Relaxed structures from a DFT study of the coincidence interface of NiAl(110) with O-terminated α-quartz SiO2(0001)

They can include metastable forms and reference structures, such as a clean host or a free molecule. Learned potentials proposed many of the starting structures, and made any amorphous part.

A slab (Al68Ni68O96Si40), relaxed in r2SCAN with the first 24 atoms held:
272
Lattice="8.5906 0 0 0 20.2483 0 0 0 29.8395" pbc="T T F"
Si 1.661 1.992 22.673
Si 5.957 4.523 22.673
Si 1.661 7.054 22.673
Si 5.957 9.585 22.673
Si 1.661 12.116 22.673
Si 5.957 14.647 22.673
Si 1.661 17.178 22.673
Si 5.957 19.709 22.673
O 1.901 0.489 23.312
O 6.196 3.02 23.312
O 1.901 5.551 23.312
O 6.196 8.082 23.312
O 1.901 10.613 23.312
O 6.196 13.144 23.312
O 1.901 15.675 23.312
O 6.196 18.206 23.312
O 5.451 0.489 23.84
O 1.155 3.02 23.84
O 5.451 5.551 23.84
O 1.155 8.082 23.84
O 5.451 10.613 23.84
O 1.155 13.144 23.84
O 5.451 15.675 23.84
O 1.155 18.206 23.84
Al 2.406 18.89 5.201
Al 5.246 18.891 5.214
Al 8.105 18.896 5.205
Al 2.403 2.708 5.327
Al 5.239 2.717 5.331
Al 8.133 2.702 5.295
Al 2.379 14.813 5.255
Al 5.254 14.81 5.268
Al 8.107 14.815 5.262
Ni 0.986 0.67 5.415
Ni 3.825 0.672 5.445
Ni 6.661 0.676 5.42
Al 2.385 6.742 5.376
Al 5.249 6.737 5.395
Al 8.123 6.743 5.379
Al 2.383 10.775 5.374
Al 5.245 10.773 5.384
Al 8.108 10.77 5.382
Ni 0.941 16.859 5.382
Ni 3.825 16.853 5.376
Ni 6.685 16.855 5.39
Ni 6.718 4.715 5.548
Ni 0.945 12.797 5.517
Ni 3.811 12.802 5.516
Ni 6.682 12.795 5.529
Ni 0.956 4.715 5.554
Ni 3.802 4.723 5.566
Ni 0.953 8.762 5.587
Ni 3.809 8.759 5.584
Ni 6.685 8.755 5.594
Al 8.114 0.655 7.296
Al 2.376 16.864 7.276
Al 5.254 16.861 7.296
Al 8.114 16.851 7.304
Ni 0.97 18.882 7.273
Ni 6.661 18.871 7.326
Al 2.409 0.67 7.361
Al 5.247 0.663 7.358
Ni 6.722 2.679 7.41
Al 5.26 4.704 7.439
Al 2.384 12.809 7.428
Al 5.234 12.814 7.434
Al 8.11 12.809 7.435
Ni 0.954 14.836 7.378
Ni 3.816 14.847 7.371
Ni 6.669 14.837 7.4
Ni 3.827 18.889 7.353
Ni 0.963 2.671 7.458
Ni 3.812 2.685 7.502
Al 2.382 4.697 7.484
Al 8.136 4.713 7.476
Ni 0.969 6.744 7.513
Ni 3.789 6.727 7.495
Ni 6.701 6.732 7.492
Al 2.384 8.767 7.505
Al 5.237 8.76 7.492
Al 8.117 8.767 7.504
Ni 0.948 10.795 7.518
Ni 3.809 10.792 7.509
Ni 6.676 10.79 7.534
Ni 3.773 16.902 9.224
Ni 0.896 0.641 9.268
Ni 6.725 0.624 9.306
Ni 0.98 16.84 9.335
Ni 6.708 16.851 9.318
Al 2.35 18.944 9.326
Al 8.149 18.855 9.262
Ni 3.862 0.679 9.404
Al 5.37 2.63 9.42
Al 5.227 6.73 9.443
Ni 6.655 12.841 9.447
Al 2.401 14.846 9.366
Al 8.125 14.832 9.387
Al 5.211 14.91 9.415
Al 5.235 18.873 9.412
Al 8.14 2.696 9.486
Ni 3.85 4.641 9.472
Ni 0.983 4.718 9.515
Ni 6.671 4.745 9.459
Al 2.378 6.721 9.55
Al 8.153 6.766 9.539
Ni 0.961 8.785 9.537
Ni 6.666 8.765 9.504
Al 2.395 10.794 9.523
Al 5.227 10.799 9.518
Ni 0.961 12.816 9.457
Ni 3.802 12.821 9.488
Al 2.334 2.609 9.569
Ni 3.798 8.754 9.553
Al 8.09 10.809 9.568
Ni 6.801 18.817 11.169
Ni 3.694 19.003 11.235
Ni 4.026 2.562 11.301
Ni 1.018 14.833 11.341
Ni 6.675 14.898 11.289
Ni 5.106 16.9 11.3
Ni 0.929 18.868 11.298
Al 8.085 0.642 11.394
Ni 2.176 0.756 11.38
Al 8.074 4.836 11.442
Ni 3.904 6.695 11.431
Ni 6.579 6.791 11.419
Ni 3.76 14.826 11.382
Al 2.48 16.92 11.36
Al 8.2 16.855 11.403
Ni 5.46 0.555 11.466
Ni 6.729 2.797 11.532
Al 2.45 4.66 11.498
Al 5.229 8.835 11.538
Ni 1.001 10.814 11.484
Ni 6.587 10.857 11.511
Al 2.339 12.822 11.548
Al 5.224 12.867 11.468
Al 5.269 4.684 11.55
Al 2.374 8.71 11.591
Al 8.058 8.773 11.57
Ni 3.813 10.827 11.612
Al 8.085 12.879 11.568
Ni 0.786 2.82 11.741
Ni 1.038 6.671 11.725
Ni 3.842 0.258 13.107
Al 2.638 2.378 13.148
Ni 6.65 16.371 13.112
Al 5.321 18.598 13.063
Ni 7.861 18.433 13.324
Ni 0.832 8.38 13.435
Ni 5.8 14.1 13.369
Al 1.386 19.888 13.392
Al 5.468 1.996 13.453
Al 5.688 6.898 13.547
Al 4.311 15.969 13.517
Al 8.068 3.207 13.607
Al 2.055 10.549 13.638
Al 1.43 14.937 13.577
Al 5.041 11.223 13.9
Al 1.385 5.865 14.031
O 4.451 7.916 14.146
O 4.052 2.879 14.297
O 3.046 14.911 14.434
O 4.34 17.601 14.378
O 8.555 20.187 14.41
O 8.502 4.721 14.52
O 6.641 10.881 14.491
O 4.7 12.862 14.543
O 2.709 19.626 14.524
O 6.981 2.086 14.592
O 0.64 10.006 14.587
O 3.529 10.238 14.657
O 7.243 17.205 14.674
O 2.677 5.015 14.815
O 0.342 15.153 14.847
O 6.657 6.568 14.907
Si 3.903 8.758 15.394
Si 7.939 10.658 15.421
Si 3.6 13.674 15.437
Si 7.833 0.919 15.488
Si 3.552 3.883 15.544
Si 3.46 18.52 15.455
Si 7.8 5.762 15.628
Si 7.876 16.057 15.656
O 0.552 6.713 15.835
O 2.384 12.682 15.803
O 2.726 7.892 16.075
O 8.538 12.007 16.107
O 2.416 17.518 16.121
O 0.334 1.837 16.229
O 4.846 4.502 16.245
O 6.688 15.086 16.166
O 6.828 0.077 16.371
O 2.73 2.843 16.444
O 4.423 19.324 16.434
O 4.966 9.203 16.46
O 7.538 9.634 16.596
O 4.247 14.381 16.696
O 7.342 4.972 16.911
O 8.572 16.828 16.872
Si 1.286 12.294 17.002
Si 1.612 7.24 17.076
Si 1.504 2.233 17.321
Si 5.709 14.641 17.384
Si 1.44 17.251 17.415
Si 5.704 19.691 17.371
Si 5.895 4.5 17.505
Si 6.201 9.403 17.486
O 1.753 10.945 17.77
O 1.932 5.878 17.871
O 6.1 2.993 17.979
O 6.212 13.249 17.992
O 1.133 13.551 17.97
O 6.248 18.334 18.009
O 1.951 0.9 18.073
O 1.12 8.394 18.052
O 6.422 7.989 18.195
O 2.046 16.02 18.229
O 1.298 18.631 18.187
O 1.004 3.417 18.263
O 5.287 0.556 18.433
O 5.788 10.675 18.366
O 5.509 15.833 18.413
O 5.405 5.574 18.573
Si 1.395 9.784 18.898
Si 1.394 4.801 19.033
Si 5.816 12.125 19.114
Si 1.449 14.744 19.057
Si 5.745 17.261 19.143
Si 1.469 19.956 19.096
Si 5.6 1.975 19.164
Si 5.676 7.024 19.276
O 0.011 5.319 19.649
O 4.257 7.658 19.644
O 0.02 10.168 19.627
O 0.023 0.095 19.671
O 4.23 2.584 19.714
O 4.383 12.508 19.724
O 0.041 15.159 19.71
O 4.337 17.787 19.705
O 2.603 9.583 19.936
O 2.571 4.552 20.088
O 2.582 14.329 20.089
O 6.782 1.863 20.228
O 6.957 12.103 20.222
O 6.907 17.105 20.218
O 2.597 19.708 20.192
O 6.682 6.913 20.497
Si 3.642 8.646 20.807
Si 7.967 0.969 20.904
Si 3.645 3.587 20.87
Si 8.024 11.073 20.876
Si 3.74 13.5 20.87
Si 8.012 16.12 20.891
Si 3.691 18.722 20.89
Si 7.953 6.034 20.982
O 4.851 4.48 21.438
O 4.835 9.52 21.434
O 0.624 11.992 21.414
O 4.875 14.502 21.417
O 0.599 17.065 21.425
O 4.867 19.657 21.446
O 0.543 1.916 21.456
O 0.504 7.003 21.515
O 2.928 7.709 21.882
O 7.317 10.115 21.935
O 2.965 2.65 21.961
O 7.382 4.945 21.995
O 3.062 12.626 22.016
O 7.325 15.193 21.987
O 3.012 17.768 21.971
O 7.338 20.231 21.985

A slab (Al60Ni60O96Si40), relaxed in r2SCAN with the first 24 atoms held:
256
Lattice="8.5906 0 0 0 20.2483 0 0 0 29.8395" pbc="T T F"
Si 1.661 1.992 22.673
Si 5.957 4.523 22.673
Si 1.661 7.054 22.673
Si 5.957 9.585 22.673
Si 1.661 12.116 22.673
Si 5.957 14.647 22.673
Si 1.661 17.178 22.673
Si 5.957 19.709 22.673
O 1.901 0.489 23.312
O 6.196 3.02 23.312
O 1.901 5.551 23.312
O 6.196 8.082 23.312
O 1.901 10.613 23.312
O 6.196 13.144 23.312
O 1.901 15.675 23.312
O 6.196 18.206 23.312
O 5.451 0.489 23.84
O 1.155 3.02 23.84
O 5.451 5.551 23.84
O 1.155 8.082 23.84
O 5.451 10.613 23.84
O 1.155 13.144 23.84
O 5.451 15.675 23.84
O 1.155 18.206 23.84
Al 4.611 9.723 6.54
Al 1.732 9.718 6.561
Al 7.457 9.717 6.558
Al 1.764 5.638 6.735
Al 4.608 5.644 6.728
Al 7.479 5.639 6.731
Ni 3.154 11.772 6.719
Ni 6.036 11.774 6.734
Al 1.731 13.814 6.657
Al 4.589 13.821 6.673
Al 7.452 13.815 6.68
Al 1.721 17.842 6.719
Al 4.621 17.835 6.717
Al 7.454 17.838 6.735
Al 1.757 1.639 6.762
Al 4.627 1.635 6.762
Al 7.466 1.645 6.767
Ni 0.331 7.678 6.782
Ni 3.186 7.69 6.808
Ni 6.015 7.691 6.788
Ni 0.292 11.761 6.76
Ni 0.28 15.824 6.936
Ni 3.162 15.82 6.903
Ni 6.034 15.813 6.944
Ni 0.288 19.865 6.931
Ni 3.196 19.854 6.921
Ni 6.045 19.858 6.944
Ni 0.32 3.647 6.999
Ni 3.205 3.64 7.013
Ni 6.038 3.653 7.015
Ni 0.291 9.709 8.644
Ni 3.187 9.727 8.62
Al 1.719 11.754 8.649
Al 4.596 11.776 8.625
Al 1.766 7.675 8.721
Al 4.624 7.685 8.731
Al 7.443 7.689 8.671
Ni 6.019 9.74 8.651
Al 7.451 11.779 8.667
Ni 0.322 13.789 8.798
Ni 3.152 13.789 8.833
Ni 5.988 13.795 8.833
Al 1.742 15.807 8.814
Al 4.572 15.806 8.845
Ni 3.184 17.841 8.778
Al 1.747 19.862 8.81
Ni 0.312 1.622 8.856
Ni 3.215 1.639 8.872
Ni 6.052 1.63 8.903
Al 7.494 3.649 8.931
Al 1.745 3.67 8.913
Ni 0.327 5.677 8.878
Ni 3.192 5.665 8.909
Ni 6.055 5.677 8.862
Al 7.439 15.805 8.877
Ni 0.278 17.825 8.864
Ni 6.022 17.833 8.883
Al 7.468 19.846 8.872
Al 4.608 19.865 8.865
Al 4.634 3.655 8.96
Ni 0.199 7.749 10.615
Al 1.775 9.667 10.59
Al 4.574 9.759 10.629
Al 7.425 9.778 10.614
Ni 3.148 11.712 10.568
Ni 0.291 11.772 10.694
Ni 6.013 11.777 10.657
Al 7.485 13.78 10.749
Al 1.775 17.847 10.733
Al 1.786 1.637 10.795
Ni 3.307 7.654 10.768
Ni 6.073 7.686 10.826
Al 4.551 17.828 10.825
Al 7.512 1.562 10.881
Al 4.645 1.671 10.9
Al 4.679 5.652 10.882
Al 7.528 5.69 10.876
Al 4.493 13.739 10.898
Al 1.757 13.763 10.852
Ni 0.373 15.774 10.871
Ni 3.112 15.803 10.886
Ni 5.883 15.787 10.93
Al 7.425 17.778 10.89
Ni 0.363 19.815 10.886
Ni 6.023 19.831 10.922
Ni 3.134 19.908 10.897
Ni 0.338 3.632 11.04
Ni 3.101 3.711 10.978
Al 1.695 5.758 10.95
Ni 6.257 3.623 11.108
Ni 0.347 9.845 12.407
Ni 1.677 7.759 12.492
Ni 3.139 9.741 12.52
Ni 5.945 9.771 12.493
Al 1.82 11.759 12.644
Ni 4.488 11.875 12.602
Ni 6.106 13.753 12.575
Ni 0.477 17.677 12.61
Ni 0.508 1.744 12.667
Ni 3.121 1.666 12.741
Ni 3.231 5.745 12.731
Ni 0.254 13.673 12.709
Ni 3.021 17.559 12.667
Ni 6.129 1.352 12.817
Al 4.661 3.714 12.847
Ni 6.121 5.65 12.785
Al 7.459 15.76 12.78
Ni 5.877 17.876 12.78
Al 4.617 7.789 12.914
Al 7.586 7.919 12.854
Al 7.562 19.628 12.921
Al 4.477 19.862 12.894
Al 7.387 11.707 12.965
Al 1.707 19.814 13.147
Al 7.468 3.542 13.322
Al 1.55 3.973 13.287
Al 2.092 15.339 13.291
O 0.164 0.164 14.205
O 4.259 2.664 14.239
O 7.378 6.74 14.172
O 3.172 19.173 14.178
O 0.085 4.562 14.286
O 3.508 14.67 14.34
Al 1.388 9.137 14.375
Al 5.265 15.534 14.366
O 7.076 2.165 14.475
O 0.807 14.866 14.503
O 2.667 4.578 14.56
O 4.615 7.435 14.635
Al 5.378 10.687 14.622
O 7.076 15.974 14.568
O 4.801 17.231 14.579
O 4.422 12.179 14.709
O 7.039 11.443 14.829
O 2.925 9.457 15.092
Si 8.228 5.858 15.257
Si 8.001 1.141 15.368
Si 3.66 3.612 15.445
Si 3.922 18.325 15.417
O 0.159 9.528 15.478
Si 3.915 13.504 15.459
Si 8.36 15.597 15.534
Si 3.954 8.391 15.716
O 0.85 6.77 15.883
Si 8.138 10.912 15.947
O 5.213 14.479 15.955
O 0.519 1.979 16.134
O 4.842 4.492 16.074
O 5.158 9.569 16.122
O 0.42 16.934 16.141
O 4.788 19.456 16.129
O 0.618 12.094 16.165
O 7.195 0.118 16.295
O 7.325 5.216 16.418
O 2.915 17.568 16.375
O 2.961 2.683 16.54
O 2.969 13.067 16.652
O 7.703 14.702 16.704
O 3.252 7.553 16.877
Si 6.005 4.65 17.205
Si 5.958 19.823 17.214
Si 1.652 2.108 17.306
Si 1.731 7.079 17.284
O 7.291 10.586 17.267
Si 6.218 14.588 17.349
Si 1.594 17.2 17.256
Si 1.703 12.293 17.375
Si 5.976 9.745 17.621
O 1.938 0.65 17.903
O 6.28 3.211 17.868
O 1.844 5.672 18.014
O 1.982 10.823 17.965
O 6.035 13.168 18.015
O 1.892 15.807 17.991
O 6.326 18.447 17.956
O 6.176 8.244 18.067
O 1.115 8.303 18.13
O 5.729 15.904 18.111
O 5.463 0.743 18.175
O 1.172 18.418 18.183
O 5.535 5.727 18.284
O 1.139 3.167 18.377
O 5.116 10.719 18.539
O 1.16 13.31 18.468
Si 5.756 2.13 18.995
Si 1.44 9.659 19.015
Si 5.81 17.301 19.011
Si 1.455 19.796 19.021
Si 1.394 4.577 19.143
Si 5.72 7.081 19.148
Si 5.566 12.145 19.221
Si 1.389 14.764 19.157
O 4.363 2.612 19.631
O 4.364 17.695 19.587
O 0.07 0.023 19.667
O 8.58 5.045 19.741
O 0.068 10.14 19.691
O 8.552 15.249 19.685
O 4.316 7.515 19.761
O 4.206 12.751 19.772
O 6.913 1.906 20.07
O 2.6 9.414 20.078
O 2.637 19.576 20.064
O 2.584 4.447 20.191
O 6.887 6.965 20.216
O 6.825 11.965 20.178
O 6.875 17.137 20.175
O 2.524 14.681 20.272
Si 8 0.968 20.845
Si 3.726 18.623 20.817
Si 3.715 3.489 20.867
Si 8 6.017 20.923
Si 3.702 8.533 20.889
Si 8.005 11.066 20.883
Si 7.97 16.185 20.906
Si 3.638 13.719 20.961
O 0.566 1.906 21.438
O 4.884 4.433 21.428
O 0.597 6.966 21.422
O 4.869 9.498 21.423
O 0.572 12.032 21.429
O 4.864 14.622 21.442
O 0.558 17.111 21.447
O 4.88 19.556 21.417
O 7.292 0.037 21.928
O 3.028 2.523 21.936
O 3.011 17.693 21.897
O 7.336 5.091 22.029
O 3.025 7.641 22.015
O 7.33 10.116 21.967
O 3.016 12.74 22.042
O 7.313 15.215 21.979

A slab (Al60Ni60O96Si40), relaxed in r2SCAN with the first 24 atoms held:
256
Lattice="8.5906 0 0 0 20.2483 0 0 0 29.8395" pbc="T T F"
Si 1.661 1.992 22.673
Si 5.957 4.523 22.673
Si 1.661 7.054 22.673
Si 5.957 9.585 22.673
Si 1.661 12.116 22.673
Si 5.957 14.647 22.673
Si 1.661 17.178 22.673
Si 5.957 19.709 22.673
O 1.901 0.489 23.312
O 6.196 3.02 23.312
O 1.901 5.551 23.312
O 6.196 8.082 23.312
O 1.901 10.613 23.312
O 6.196 13.144 23.312
O 1.901 15.675 23.312
O 6.196 18.206 23.312
O 5.451 0.489 23.84
O 1.155 3.02 23.84
O 5.451 5.551 23.84
O 1.155 8.082 23.84
O 5.451 10.613 23.84
O 1.155 13.144 23.84
O 5.451 15.675 23.84
O 1.155 18.206 23.84
Al 1.662 9.709 6.658
Al 4.538 9.716 6.673
Al 7.392 9.704 6.661
Al 1.658 13.787 6.706
Al 4.526 13.787 6.723
Al 7.388 13.787 6.732
Al 1.66 17.826 6.728
Al 4.559 17.815 6.722
Al 7.388 17.822 6.745
Al 1.697 1.627 6.774
Al 4.564 1.621 6.773
Al 7.4 1.633 6.781
Al 1.699 5.633 6.772
Al 4.542 5.644 6.763
Al 7.41 5.634 6.765
Ni 5.988 11.748 6.838
Ni 3.068 11.752 6.827
Ni 0.274 7.667 6.855
Ni 3.105 7.687 6.887
Ni 5.948 7.686 6.853
Ni 0.22 11.742 6.857
Ni 0.214 15.81 6.943
Ni 3.101 15.797 6.912
Ni 3.138 19.837 6.929
Ni 0.224 19.85 6.937
Ni 0.257 3.633 7.011
Ni 3.147 3.631 7.027
Ni 5.967 3.644 7.033
Ni 5.968 15.788 6.958
Ni 5.98 19.842 6.956
Al 7.373 7.68 8.725
Al 4.53 11.753 8.702
Al 1.698 7.67 8.804
Al 4.557 7.685 8.787
Ni 0.229 9.692 8.767
Ni 3.083 9.713 8.758
Ni 5.972 9.725 8.797
Al 1.627 11.737 8.759
Al 7.4 11.759 8.779
Ni 0.252 13.786 8.845
Al 1.677 15.797 8.822
Ni 3.125 17.824 8.782
Al 1.688 19.848 8.816
Ni 0.252 1.606 8.866
Ni 3.156 1.625 8.883
Ni 5.987 1.617 8.917
Al 7.43 3.632 8.943
Al 1.684 3.654 8.927
Ni 0.26 5.654 8.893
Ni 3.128 5.653 8.933
Ni 5.987 5.664 8.892
Ni 3.08 13.774 8.863
Ni 5.927 13.778 8.88
Al 4.507 15.79 8.856
Al 7.375 15.794 8.889
Ni 0.214 17.815 8.868
Ni 5.958 17.817 8.887
Al 7.405 19.835 8.882
Al 4.545 19.852 8.877
Al 4.568 3.642 8.982
Ni 0.127 7.707 10.647
Ni 3.08 11.702 10.625
Al 4.481 9.757 10.742
Ni 5.937 11.773 10.725
Al 1.716 17.84 10.733
Al 1.726 1.623 10.802
Ni 3.246 7.649 10.816
Al 1.642 9.666 10.797
Al 7.419 9.777 10.778
Al 7.418 13.786 10.801
Al 4.492 17.826 10.831
Al 7.455 1.55 10.891
Al 4.583 1.662 10.919
Al 4.608 5.639 10.902
Al 7.46 5.665 10.893
Ni 6.002 7.688 10.87
Ni 0.219 11.784 10.878
Al 4.412 13.735 10.924
Al 1.691 13.767 10.886
Ni 0.307 15.77 10.875
Ni 3.051 15.801 10.898
Ni 5.824 15.79 10.926
Al 7.365 17.778 10.895
Ni 0.308 19.809 10.893
Ni 5.961 19.828 10.936
Ni 3.075 19.897 10.914
Ni 3.031 3.707 11.01
Al 1.629 5.732 10.967
Ni 0.277 3.62 11.054
Ni 6.197 3.606 11.121
Ni 1.587 7.735 12.489
Ni 5.875 9.744 12.57
Ni 5.995 13.816 12.601
Ni 0.426 17.68 12.611
Ni 0.456 1.752 12.679
Ni 3.091 9.698 12.68
Al 1.844 11.785 12.714
Ni 4.408 11.873 12.657
Ni 2.965 17.578 12.671
Ni 6.085 1.36 12.833
Ni 3.046 1.674 12.754
Ni 6.044 5.631 12.789
Ni 3.16 5.748 12.75
Al 7.53 7.839 12.825
Ni 0.232 9.91 12.754
Ni 0.21 13.665 12.768
Al 7.403 15.776 12.787
Ni 5.815 17.886 12.789
Al 4.603 3.698 12.864
Al 7.509 19.63 12.927
Al 4.422 19.876 12.909
Al 4.568 7.75 12.975
Al 7.207 11.788 12.983
Al 1.657 19.811 13.161
Al 7.434 3.552 13.324
Al 1.533 3.959 13.329
Al 2.059 15.357 13.294
O 0.119 0.158 14.21
O 3.128 19.184 14.204
O 4.223 2.656 14.267
O 0.053 4.589 14.32
O 7.335 6.789 14.254
O 3.458 14.699 14.374
Al 5.233 15.542 14.378
O 7.06 2.183 14.498
O 0.761 14.855 14.488
O 2.625 4.566 14.64
Al 1.273 8.437 14.628
O 7.047 16.005 14.581
O 4.771 17.243 14.58
O 4.632 7.373 14.696
Al 5.275 10.7 14.655
O 4.308 12.176 14.771
O 0.09 9.675 14.911
O 6.908 11.532 14.88
O 2.725 9.178 15.233
Si 8.189 5.869 15.273
Si 7.986 1.149 15.376
Si 3.898 18.335 15.428
Si 3.656 3.605 15.484
Si 3.859 13.536 15.492
Si 8.335 15.609 15.526
O 0.855 6.934 15.829
Si 3.945 8.294 15.785
Si 8.118 10.895 15.791
O 5.18 14.484 15.974
O 0.54 1.968 16.119
O 4.876 4.473 16.079
O 5.069 9.556 16.142
O 0.609 12.026 16.135
O 0.425 16.932 16.131
O 4.778 19.464 16.129
O 7.187 0.135 16.318
O 2.916 17.569 16.405
O 7.359 5.269 16.5
O 2.976 2.689 16.606
O 2.906 13.122 16.69
O 7.688 14.708 16.695
O 3.329 7.401 16.977
O 7.429 10.276 17.101
Si 6.02 4.624 17.231
Si 5.947 19.817 17.219
Si 1.652 2.075 17.314
Si 1.776 7.065 17.344
Si 6.21 14.585 17.348
Si 1.587 17.181 17.263
Si 1.658 12.291 17.368
Si 6.026 9.657 17.571
O 1.931 0.608 17.888
O 6.314 3.174 17.857
O 1.69 5.61 17.943
O 6.316 18.431 17.944
O 6.134 8.147 18.014
O 1.997 10.837 17.969
O 6.063 13.15 17.999
O 1.873 15.775 17.978
O 1.152 8.325 18.106
O 5.724 15.887 18.131
O 5.451 0.723 18.197
O 1.156 18.383 18.208
O 5.514 5.651 18.343
O 1.107 3.103 18.405
O 5.277 10.695 18.505
O 1.065 13.289 18.453
Si 5.762 2.113 18.999
Si 1.456 9.683 19.021
Si 5.808 17.295 19.014
Si 1.448 19.771 19.026
Si 1.353 4.524 19.144
Si 1.369 14.734 19.146
Si 5.706 7.032 19.16
Si 5.62 12.134 19.214
O 4.375 2.623 19.622
O 4.363 17.691 19.592
O 0.069 0.016 19.668
O 0.068 10.137 19.679
O 8.555 15.246 19.701
O 8.563 5.001 19.775
O 4.316 7.495 19.779
O 4.239 12.685 19.768
O 6.913 1.898 20.079
O 2.602 4.464 20.127
O 2.615 9.41 20.07
O 2.634 19.568 20.067
O 6.903 6.961 20.199
O 6.866 11.994 20.187
O 2.54 14.613 20.219
O 6.881 17.142 20.171
Si 3.728 18.62 20.821
Si 8.004 0.96 20.85
Si 3.717 3.504 20.85
Si 8.003 6.013 20.933
Si 3.711 8.53 20.899
Si 8.018 11.063 20.888
Si 3.658 13.677 20.942
Si 7.972 16.191 20.911
O 0.565 1.904 21.437
O 4.884 4.446 21.421
O 0.611 6.963 21.404
O 4.877 9.502 21.413
O 0.591 12.024 21.418
O 4.873 14.596 21.426
O 0.562 17.118 21.445
O 4.88 19.559 21.416
O 7.296 0.029 21.932
O 3.011 2.548 21.914
O 3.015 17.689 21.9
O 7.336 5.108 22.048
O 3.026 7.649 22.023
O 7.333 10.111 21.96
O 3.024 12.722 22.035
O 7.311 15.227 21.985
